Relaxed structures from a DFT study of the gas-phase abstraction Ru(C6H6)(chd) + Cl → Ru(cyclo[CH2CHCHCHCHCH])(C6H6) + HCl; chd: 1,3-cyclohexadiene

They can include metastable forms and fragments. Learned potentials proposed many of the starting structures.

The reactants' complex (12 C, 1 Cl, 14 H and 1 Ru atoms, doublet), relaxed in ωB97X-D3(BJ):
28
pbc="F F F"
Ru -0.238 -0.028 0.11
C 0.77 -1.881 0.098
H 1.458 -2.18 -0.697
C 1.201 -1.107 1.21
H 2.239 -0.779 1.315
C 0.13 -0.64 2.052
H 0.393 0.129 2.789
C -0.982 -1.593 2.472
H -1.816 -0.996 2.868
H -0.624 -2.234 3.298
C -1.45 -2.431 1.267
H -1.34 -3.513 1.458
H -2.516 -2.247 1.067
C -0.658 -2.053 0.022
H -1.049 -2.452 -0.922
C 0.154 1.136 -2.636
H -0.165 0.525 -3.485
C -0.51 2.329 -2.344
H -1.367 2.637 -2.948
C -0.112 3.105 -1.253
H -0.657 4.018 -1.005
C 0.953 2.69 -0.45
H 1.259 3.292 0.41
C 1.652 1.51 -0.756
H 2.533 1.229 -0.175
C 1.25 0.728 -1.857
H 1.819 -0.162 -2.135
Cl -2.326 0.965 0.228
